Relaxed crystal structures

YMnFeO5 (Pbam), relaxed in r2SCAN+U:
{"group": "Pbam", "cell": {"a": 7.28, "b": 8.53, "c": 5.704}, "sites": [["Y", "4g", 0.1333, 0.3312, 0], ["Mn", "4e", 0, 0, 0.2502], ["Fe", "4h", 0.1092, 0.6465, 0.5], ["O", "4f", 0, 0.5, 0.2656], ["O", "4g", 0.1602, 0.0575, 0], ["O", "4h", 0.1495, 0.0686, 0.5], ["O", "8i", 0.1049, 0.7977, 0.2409]]}

BiMnAlO5 (Pbam), relaxed in r2SCAN+U:
{"group": "Pbam", "cell": {"a": 7.405, "b": 8.473, "c": 5.67}, "sites": [["Bi", "4g", 0.1413, 0.3341, 0], ["Mn", "4e", 0, 0, 0.2583], ["Al", "4h", 0.1102, 0.6418, 0.5], ["O", "4f", 0, 0.5, 0.2891], ["O", "4g", 0.1551, 0.0523, 0], ["O", "4h", 0.1583, 0.0703, 0.5], ["O", "8i", 0.1034, 0.7938, 0.2604]]}

BiMnGaO5 (Pbam), relaxed in r2SCAN+U:
{"group": "Pbam", "cell": {"a": 7.479, "b": 8.577, "c": 5.746}, "sites": [["Bi", "4g", 0.1451, 0.3355, 0], ["Mn", "4e", 0, 0, 0.2549], ["Ga", "4h", 0.1121, 0.6455, 0.5], ["O", "4f", 0, 0.5, 0.2824], ["O", "4g", 0.1547, 0.0531, 0], ["O", "4h", 0.1491, 0.0711, 0.5], ["O", "8i", 0.1079, 0.7988, 0.2531]]}

PbMnGeO5 (Pbam), relaxed in r2SCAN+U:
{"group": "Pbam", "cell": {"a": 7.618, "b": 8.462, "c": 5.866}, "sites": [["Pb", "4g", 0.14, 0.3334, 0], ["Mn", "4e", 0, 0, 0.2548], ["Ge", "4h", 0.11, 0.6445, 0.5], ["O", "4f", 0, 0.5, 0.3017], ["O", "4g", 0.1425, 0.0484, 0], ["O", "4h", 0.1622, 0.073, 0.5], ["O", "8i", 0.1008, 0.7928, 0.2697]]}

BiMn2O5 (Pbam), relaxed in r2SCAN+U:
{"group": "Pbam", "cell": {"a": 7.562, "b": 8.555, "c": 5.785}, "sites": [["Bi", "4g", 0.158, 0.3348, 0], ["Mn", "4e", 0, 0, 0.259], ["Mn", "4h", 0.0927, 0.6503, 0.5], ["O", "4f", 0, 0.5, 0.2859], ["O", "4g", 0.1543, 0.0561, 0], ["O", "4h", 0.1448, 0.0727, 0.5], ["O", "8i", 0.1128, 0.8004, 0.2531]]}

BiMnGeO5 (Pbam), relaxed in r2SCAN+U:
{"group": "Pbam", "cell": {"a": 7.474, "b": 8.878, "c": 5.732}, "sites": [["Bi", "4g", 0.1498, 0.3207, 0], ["Mn", "4e", 0, 0, 0.2523], ["Ge", "4h", 0.1185, 0.6351, 0.5], ["O", "4f", 0, 0.5, 0.2934], ["O", "4g", 0.1576, 0.0495, 0], ["O", "4h", 0.1572, 0.0666, 0.5], ["O", "8i", 0.1171, 0.7726, 0.2611]]}

LaMnGeO5 (Pbam), relaxed in r2SCAN+U:
{"group": "Pbam", "cell": {"a": 7.536, "b": 9.081, "c": 5.725}, "sites": [["La", "4g", 0.1397, 0.3223, 0], ["Mn", "4e", 0, 0, 0.2523], ["Ge", "4h", 0.1168, 0.6342, 0.5], ["O", "4f", 0, 0.5, 0.2923], ["O", "4g", 0.1556, 0.0465, 0], ["O", "4h", 0.1615, 0.0611, 0.5], ["O", "8i", 0.1081, 0.7673, 0.2627]]}

BiCoMnO5 (Pbam), relaxed in r2SCAN+U:
{"group": "Pbam", "cell": {"a": 7.469, "b": 8.497, "c": 5.741}, "sites": [["Bi", "4g", 0.1515, 0.3338, 0], ["Mn", "4e", 0, 0, 0.2606], ["Co", "4h", 0.0918, 0.6524, 0.5], ["O", "4f", 0, 0.5, 0.2884], ["O", "4g", 0.1555, 0.0559, 0], ["O", "4h", 0.1459, 0.0743, 0.5], ["O", "8i", 0.113, 0.7984, 0.2525]]}

TlMnAlO5 (Pbam), relaxed in r2SCAN+U:
{"group": "Pbam", "cell": {"a": 7.317, "b": 8.291, "c": 5.591}, "sites": [["Tl", "4g", 0.1348, 0.3366, 0], ["Mn", "4e", 0, 0, 0.2552], ["Al", "4h", 0.1142, 0.6455, 0.5], ["O", "4f", 0, 0.5, 0.2842], ["O", "4g", 0.1543, 0.0632, 0], ["O", "4h", 0.1535, 0.0772, 0.5], ["O", "8i", 0.1138, 0.7956, 0.2542]]}

BiMnCrO5 (Pbam), relaxed in r2SCAN+U:
{"group": "Pbam", "cell": {"a": 7.464, "b": 8.505, "c": 5.854}, "sites": [["Bi", "4g", 0.1561, 0.3298, 0], ["Cr", "4e", 0, 0, 0.2574], ["Mn", "4h", 0.1008, 0.6481, 0.5], ["O", "4f", 0, 0.5, 0.2906], ["O", "4g", 0.1585, 0.0568, 0], ["O", "4h", 0.1419, 0.0855, 0.5], ["O", "8i", 0.118, 0.7966, 0.2517]]}

BiMnGaO5 (P-1), relaxed in r2SCAN+U:
{"group": "P-1", "cell": {"a": 5.379, "b": 5.693, "c": 7.105, "alpha": 109.77, "beta": 98.28, "gamma": 107.73}, "sites": [["Bi", "2i", 0.3342, 0.6815, 0.2179], ["Mn", "1a", 0, 0, 0], ["Mn", "1b", 0, 0, 0.5], ["Ga", "2i", 0.3119, 0.669, 0.7122], ["O", "2i", 0.0248, 0.8888, 0.2243], ["O", "2i", 0.0457, 0.6733, 0.849], ["O", "2i", 0.2683, 0.8453, 0.542], ["O", "2i", 0.2951, 0.3277, 0.5681], ["O", "2i", 0.3766, 0.2104, 0.0796]]}

BiMnGaO5 (Pbam), relaxed in r2SCAN+U:
{"group": "Pbam", "cell": {"a": 7.312, "b": 8.481, "c": 5.952}, "sites": [["Bi", "4g", 0.156, 0.3289, 0], ["Ga", "4e", 0, 0, 0.2541], ["Mn", "4h", 0.1074, 0.6457, 0.5], ["O", "4f", 0, 0.5, 0.3016], ["O", "4g", 0.1632, 0.0556, 0], ["O", "4h", 0.1565, 0.0882, 0.5], ["O", "8i", 0.123, 0.7937, 0.2622]]}
